Relaxed surfaces of PdTe2Rb2Cs2Cl2 (Cmmm)

Miller indices refer to the conventional cell with roughly a = 8.0 Å, b = 18.9 Å, c = 4.0 Å. A slab's termination, or an adsorbate's site, needn't be the most stable one. Unless it was free, the lattice is the bulk crystal's, which may come from another functional.

A (110) slab (8 Cl, 8 Cs, 4 Pd, 8 Rb and 8 Te atoms), relaxed in r2SCAN+rVV10 with the first 16 atoms held:
36
Lattice="8.0678 0 0 0 10.2793 0 0 0 31.2513" pbc="T T F"
Pd 0 3.182 12.852
Pd 4.034 3.182 12.852
Cl 2.017 8.321 12.852
Cl 6.051 8.321 12.852
Rb 0 0.306 14.083
Rb 4.034 0.306 14.083
Te 2.017 3.863 14.445
Te 6.051 3.863 14.445
Cs 0 6.98 15.626
Cs 4.034 6.98 15.626
Cl 2.017 9.912 16.57
Cl 6.051 9.912 16.57
Cs 0 2.565 17.515
Cs 4.034 2.565 17.515
Te 2.017 5.682 18.695
Te 6.051 5.682 18.695
Cs 0 4.483 8.425
Cl 1.925 7.087 9.198
Cl 6.142 7.087 9.198
Cs 0 9.642 10.247
Cs 4.034 9.593 10.216
Te 2.013 2.542 11.225
Te 6.054 2.542 11.225
Rb 4.034 5.922 11.304
Rb 0 6.116 11.741
Rb 4.034 9.106 18.939
Rb 0 9.15 19.318
Pd 0 6.15 20.343
Pd 4.034 6.225 20.346
Cl 2.104 1.145 20.423
Cl 5.964 1.145 20.423
Rb 0 3.315 21.61
Rb 4.034 3.451 21.593
Te 1.996 6.556 22.045
Te 6.072 6.556 22.045
Cs 4.034 9.508 22.76

A (110) slab (8 Cl, 8 Cs, 4 Pd, 8 Rb and 8 Te atoms), relaxed in r2SCAN+rVV10 with the first 14 atoms held:
36
Lattice="8.0678 0 0 0 10.2793 0 0 0 31.2513" pbc="T T F"
Rb 0 0.306 13.138
Rb 4.034 0.306 13.138
Te 2.017 3.863 13.501
Te 6.051 3.863 13.501
Cs 0 6.98 14.681
Cs 4.034 6.98 14.681
Cl 2.017 9.912 15.626
Cl 6.051 9.912 15.626
Cs 0 2.565 16.57
Cs 4.034 2.565 16.57
Te 2.017 5.682 17.751
Te 6.051 5.682 17.751
Rb 0 9.239 18.113
Rb 4.034 9.239 18.113
Cl 2.017 7.526 8.219
Cs 0.042 9.992 9.264
Cs 3.992 9.992 9.264
Te 6.051 2.742 10.235
Te 2.017 2.674 10.265
Rb 0.117 6.001 10.355
Rb 3.917 6.001 10.355
Cl 6.051 8.339 11.56
Pd 4.036 3.235 11.898
Pd 8.065 3.235 11.898
Cl 2.017 8.345 11.927
Cl 6.051 1.2 19.325
Pd 0.002 6.31 19.353
Pd 4.031 6.31 19.353
Cl 2.017 1.206 19.691
Rb 4.15 3.544 20.897
Rb 7.951 3.544 20.897
Te 2.017 6.803 21.016
Te 6.051 6.872 20.986
Cs 4.076 9.833 21.988
Cs 8.026 9.833 21.988
Cl 6.051 2.019 23.033

A (110) slab (4 Cl, 4 Cs, 2 Pd, 4 Rb and 4 Te atoms), relaxed in r2SCAN+rVV10 with the first 7 atoms held:
18
Lattice="4.0339 0 0 0 10.2793 0 0 0 30.0709" pbc="T T F"
Cs 0 6.98 12.556
Cl 2.017 9.912 13.501
Cs 0 2.565 14.445
Te 2.017 5.682 15.626
Rb 0 9.239 15.988
Cl 2.017 1.224 17.218
Pd 0 6.363 17.218
Rb 0 6.15 8.363
Te 2.017 2.94 8.454
Cl 2.017 8.085 9.915
Pd 0 3.472 10.092
Rb 0 0.283 10.649
Te 2.017 3.883 11.708
Rb 0 3.469 18.204
Te 2.017 7.075 18.854
Cs 0 0.015 19.799
Cl 2.017 2.726 20.784
Cs 0 5.303 21.494

A (010) slab (4 Cl, 4 Cs, 2 Pd, 4 Rb and 4 Te atoms), relaxed in r2SCAN+rVV10 with the first 9 atoms held:
18
Lattice="4.0339 0 0 0 8.0878 0 0 0 34.5543" pbc="T T F"
Te 2.017 2.311 14.513
Pd 0 4.044 14.513
Te 2.017 5.776 14.513
Cs 0 0 16.914
Rb 0 4.044 17.64
Cl 2.017 2.022 19.238
Cl 2.017 6.066 19.238
Rb 0 0 20.835
Cs 0 4.044 21.562
Rb 0 0 8.464
Cl 2.017 1.913 9.843
Cl 2.017 6.175 9.843
Rb 0 4.044 11.256
Cs 0 0 12.255
Te 2.017 1.714 23.932
Te 2.017 6.374 23.932
Pd 0 0 24.065
Cs 0 4.044 25.967

A (130) slab (12 Cl, 12 Cs, 6 Pd, 12 Rb and 12 Te atoms), relaxed in r2SCAN+rVV10 with the first 24 atoms held:
54
Lattice="8.0678 0 0 0 15.3782 0 0 0 31.2907" pbc="T T F"
Rb 0 1.841 13.143
Rb 4.034 1.841 13.143
Rb 0 12.065 13.178
Rb 4.034 12.065 13.178
Cl 2.017 14.642 13.16
Cl 6.051 14.642 13.16
Te 2.017 8.777 14.581
Te 6.051 8.777 14.581
Cs 0 5.477 15.055
Cs 4.034 5.477 15.055
Cl 2.017 2.454 15.645
Cl 6.051 2.454 15.645
Pd 0 10.143 15.645
Pd 4.034 10.143 15.645
Cs 0 14.809 16.236
Cs 4.034 14.809 16.236
Te 2.017 11.51 16.71
Te 6.051 11.51 16.71
Rb 0 3.068 18.148
Rb 4.034 3.068 18.148
Cl 2.017 5.644 18.13
Cl 6.051 5.644 18.13
Rb 0 8.221 18.113
Rb 4.034 8.221 18.113
Rb 0.059 5.211 8.086
Rb 3.975 5.211 8.086
Cl 2.017 7.625 8.279
Te 6.051 2.346 9.518
Te 2.017 2.305 9.606
Cs 4.04 14.369 10.186
Cs 8.061 14.369 10.186
Pd 4.04 3.687 10.673
Pd 8.062 3.687 10.673
Cl 6.051 11.531 10.669
Cl 2.017 11.593 10.694
Cs 0.078 8.625 11.12
Cs 3.956 8.625 11.12
Te 6.051 5.202 11.555
Te 2.017 5.021 11.781
Te 6.051 15.266 19.509
Te 2.017 15.085 19.735
Cs 4.112 11.661 20.17
Cs 7.99 11.661 20.17
Pd 0.006 1.221 20.618
Pd 4.028 1.221 20.618
Cl 6.051 8.694 20.596
Cl 2.017 8.755 20.622
Cs 0.006 5.918 21.104
Cs 4.027 5.918 21.104
Te 6.051 2.603 21.685
Te 2.017 2.562 21.773
Cl 6.051 12.661 23.012
Rb 4.093 15.076 23.205
Rb 8.009 15.076 23.205

A (201) slab (8 Cl, 8 Cs, 4 Pd, 8 Rb and 8 Te atoms), relaxed in r2SCAN+rVV10 with the first 18 atoms held:
36
Lattice="11.0425 0 0 5.1335 9.7767 0 0 0 25.3567" pbc="T T F"
Te 9.467 2.607 11.046
Cs 2.062 1.23 11.25
Rb 5.418 3.258 11.25
Cl 2.574 4.876 11.25
Pd 8.095 4.876 11.25
Rb 10.772 6.494 11.25
Cs 14.128 8.523 11.25
Cl 10.662 9.765 11.25
Te 6.724 7.145 11.455
Te 7.993 5.046 13.902
Cs 7.521 1.184 14.106
Cl 4.055 2.426 14.106
Cs 11.631 3.668 14.106
Rb 3.945 5.696 14.106
Pd 6.622 7.314 14.106
Cl 12.143 7.314 14.106
Rb 9.299 8.932 14.106
Te 5.25 9.583 14.311
Te 10.948 0.157 8.145
Rb 6.906 0.782 8.257
Rb 12.274 4.026 8.257
Cs 4.6 6.053 8.406
Cs 8.678 8.519 8.406
Pd 9.636 2.327 8.547
Cl 4.035 2.372 8.456
Cl 12.2 7.307 8.456
Te 8.275 4.578 8.59
Pd 10.99 0.087 16.81
Te 6.442 7.612 16.767
Cl 5.549 0.042 16.901
Cl 13.56 4.883 16.901
Cs 6.039 3.672 16.951
Cs 10.117 6.137 16.951
Rb 2.678 1.632 17.1
Rb 13.486 8.165 17.1
Te 9.678 2.257 17.212
